Relaxed point defects in Cu2HgSiS4 (Pmn21)

Each is one defect in a periodic cell, named by the atoms that it adds and removes. Nearby atoms may have rearranged, and its site needn't be the most stable one. Unless it was free, the lattice is the bulk crystal's, which may come from another functional.

P in place of one S atom (Cu16Hg8PS31Si8, charge +1), loosely relaxed in HSE06:
64
Lattice="7.5771 6.4102 -6.2463 7.5771 -6.4102 -6.2463 -7.5771 6.4102 -6.2463" pbc="T T T"
Cu 5.662 5.3 -15.621
Si 3.809 8.46 -15.565
S 3.788 4.102 -15.044
S 5.485 7.455 -14.766
S 7.572 4.551 -14.584
Cu 13.265 1.043 -12.533
Cu 1.886 1.055 -12.515
Cu 5.661 1.164 -12.482
Cu 9.484 1.164 -12.478
Hg 3.797 4.239 -12.532
Si 7.575 4.369 -12.469
Cu 1.887 7.496 -12.53
Cu 5.698 7.561 -12.494
Si 0.001 10.747 -12.47
P 0 2.186 -11.98
S 7.572 2.308 -11.906
S -0.002 8.7 -11.921
S 1.671 5.364 -11.663
S 5.892 5.382 -11.66
S 3.727 1.897 -11.469
S 11.42 1.889 -11.465
S 3.776 8.248 -11.453
Hg -0.049 2.283 -9.563
Cu 1.9 -1.091 -9.37
Cu 5.643 -1.113 -9.397
Cu 9.489 -1.139 -9.403
Hg 7.562 2.229 -9.366
Cu -1.893 5.291 -9.389
Cu 1.886 5.314 -9.376
Cu 5.68 5.303 -9.381
Hg 0.002 8.666 -9.405
Si 3.743 2.061 -9.321
Si -3.774 8.458 -9.334
Si 3.776 8.467 -9.336
S 3.775 -2.301 -8.798
S -3.791 4.108 -8.797
S 3.783 4.121 -8.796
S 5.452 1.05 -8.563
S 9.677 1.038 -8.571
S 5.495 7.468 -8.564
S 2.059 1.064 -8.539
S -2.092 7.445 -8.533
S 2.096 7.452 -8.527
S 7.563 -1.786 -8.358
S -0.001 4.535 -8.335
S 7.576 4.546 -8.336
Hg 3.778 -2.189 -6.291
Cu 1.872 1.129 -6.266
Cu 5.683 1.115 -6.275
Hg -3.739 4.123 -6.287
Hg 3.746 4.119 -6.286
Si 7.565 -2.055 -6.242
Si -0.001 4.386 -6.228
S -0.001 2.336 -5.666
S 1.685 -1.032 -5.42
S 5.886 -1.034 -5.422
S -5.881 5.329 -5.408
S 5.884 5.334 -5.405
S -1.699 5.398 -5.423
S 1.698 5.396 -5.427
S 3.785 1.839 -5.206
Hg 0.034 2.342 -3.169
Cu 1.894 -1.118 -3.145
S 2.092 1.038 -2.314

P in place of one S atom (Cu16Hg8PS31Si8, atomic moments summing to 0.7 μB), loosely relaxed in HSE06:
64
Lattice="7.5771 6.4102 -6.2463 7.5771 -6.4102 -6.2463 -7.5771 6.4102 -6.2463" pbc="T T T"
Cu 5.668 5.33 -15.613
Si 3.815 8.458 -15.569
S 3.796 4.102 -15.038
S 5.502 7.479 -14.773
S 7.576 4.561 -14.585
Cu 1.886 1.091 -12.521
Cu 5.681 1.139 -12.489
Cu 9.477 1.139 -12.491
Cu 13.274 1.085 -12.519
Hg 3.761 4.199 -12.521
Si -0.001 4.374 -12.485
Si 7.576 4.369 -12.468
Cu 1.884 7.54 -12.517
Cu 5.707 7.538 -12.498
Si -0.001 10.774 -12.467
P 0.001 2.222 -11.994
S 7.578 2.313 -11.916
S 0.001 8.725 -11.916
S 1.689 5.392 -11.665
S 5.883 5.372 -11.673
S 3.759 1.876 -11.459
S 11.397 1.877 -11.461
S 3.788 8.263 -11.458
Hg 0.006 2.326 -9.578
Cu 1.908 -1.085 -9.369
Cu 5.65 -1.105 -9.39
Cu 9.502 -1.107 -9.389
Hg 7.579 2.255 -9.389
Cu -1.894 5.302 -9.382
Cu 1.889 5.3 -9.381
Cu 5.669 5.295 -9.395
Hg -0.001 8.673 -9.395
Si 3.764 2.048 -9.322
Si -3.779 8.462 -9.339
Si 3.777 8.461 -9.34
S 3.78 -2.309 -8.791
S -3.787 4.108 -8.8
S 3.784 4.108 -8.8
S 5.479 1.058 -8.553
S 9.677 1.057 -8.555
S 5.488 7.459 -8.569
S 2.078 1.066 -8.526
S -2.09 7.458 -8.535
S 2.088 7.458 -8.537
S 7.576 -1.792 -8.364
S -0.003 4.546 -8.316
S 7.575 4.569 -8.336
Hg 3.81 -2.209 -6.273
Cu 1.872 1.126 -6.252
Cu 5.695 1.129 -6.268
Hg -3.764 4.14 -6.289
Hg 3.762 4.14 -6.289
Si -0.001 4.376 -6.209
S 0.001 2.326 -5.653
S 1.691 -1.037 -5.424
S 5.886 -1.02 -5.419
S -5.875 5.342 -5.408
S 5.873 5.339 -5.407
S -1.702 5.384 -5.42
S 1.7 5.384 -5.42
S 3.789 1.852 -5.211
Cu 1.904 -1.116 -3.145
Hg -0.002 2.331 -3.146
S 2.087 1.051 -2.324

P in place of one S atom (Cu16Hg8PS31Si8, charge -1), relaxed in HSE06:
64
Lattice="7.5771 6.4102 -6.2463 7.5771 -6.4102 -6.2463 -7.5771 6.4102 -6.2463" pbc="T T T"
Cu 5.667 5.33 -15.624
Si 3.799 8.439 -15.575
S 3.802 4.09 -15.025
S 5.483 7.471 -14.766
S 7.576 4.56 -14.59
Cu 1.908 1.146 -12.509
Cu 5.721 1.102 -12.505
Cu 9.437 1.1 -12.507
Cu 13.251 1.142 -12.507
Hg 3.707 4.151 -12.493
Si -0.002 4.315 -12.458
Si 7.577 4.372 -12.47
Cu 1.875 7.548 -12.511
Cu 5.704 7.529 -12.493
Si 0 10.798 -12.46
P 0.001 2.205 -12.029
S 7.579 2.32 -11.917
S 0.001 8.743 -11.916
S 1.676 5.41 -11.665
S 5.871 5.355 -11.684
S 3.828 1.842 -11.45
S 11.328 1.841 -11.451
S 3.785 8.268 -11.461
Hg 0.004 2.346 -9.634
Cu 1.909 -1.083 -9.378
Cu 5.651 -1.115 -9.376
Cu 9.5 -1.118 -9.374
Hg 7.578 2.256 -9.395
Cu -1.892 5.289 -9.382
Cu 1.889 5.286 -9.381
Cu 5.666 5.285 -9.402
Hg -0.001 8.67 -9.399
Si 3.78 2.029 -9.328
Si -3.781 8.451 -9.343
Si 3.781 8.452 -9.343
S 3.774 -2.32 -8.778
S -3.787 4.093 -8.8
S 3.785 4.093 -8.799
S 5.463 7.437 -8.562
S 5.495 1.05 -8.541
S 9.66 1.049 -8.543
S 2.095 1.06 -8.521
S -2.083 7.451 -8.545
S 2.083 7.451 -8.547
S 7.576 -1.806 -8.347
S -0.002 4.542 -8.3
S 7.575 4.568 -8.336
Cu 5.703 1.14 -6.262
Hg -3.792 4.154 -6.288
Hg 3.79 4.153 -6.288
Hg 3.869 -2.26 -6.246
Cu 1.874 1.117 -6.247
Si 0 4.351 -6.199
S 0.001 2.306 -5.626
S 1.705 -1.055 -5.437
S 5.899 -0.999 -5.419
S -5.867 5.365 -5.421
S -1.699 5.359 -5.411
S 1.698 5.359 -5.41
S 5.866 5.364 -5.421
S 3.791 1.858 -5.215
Cu 1.908 -1.127 -3.154
Hg -0.001 2.292 -3.088
S 2.113 1.027 -2.318
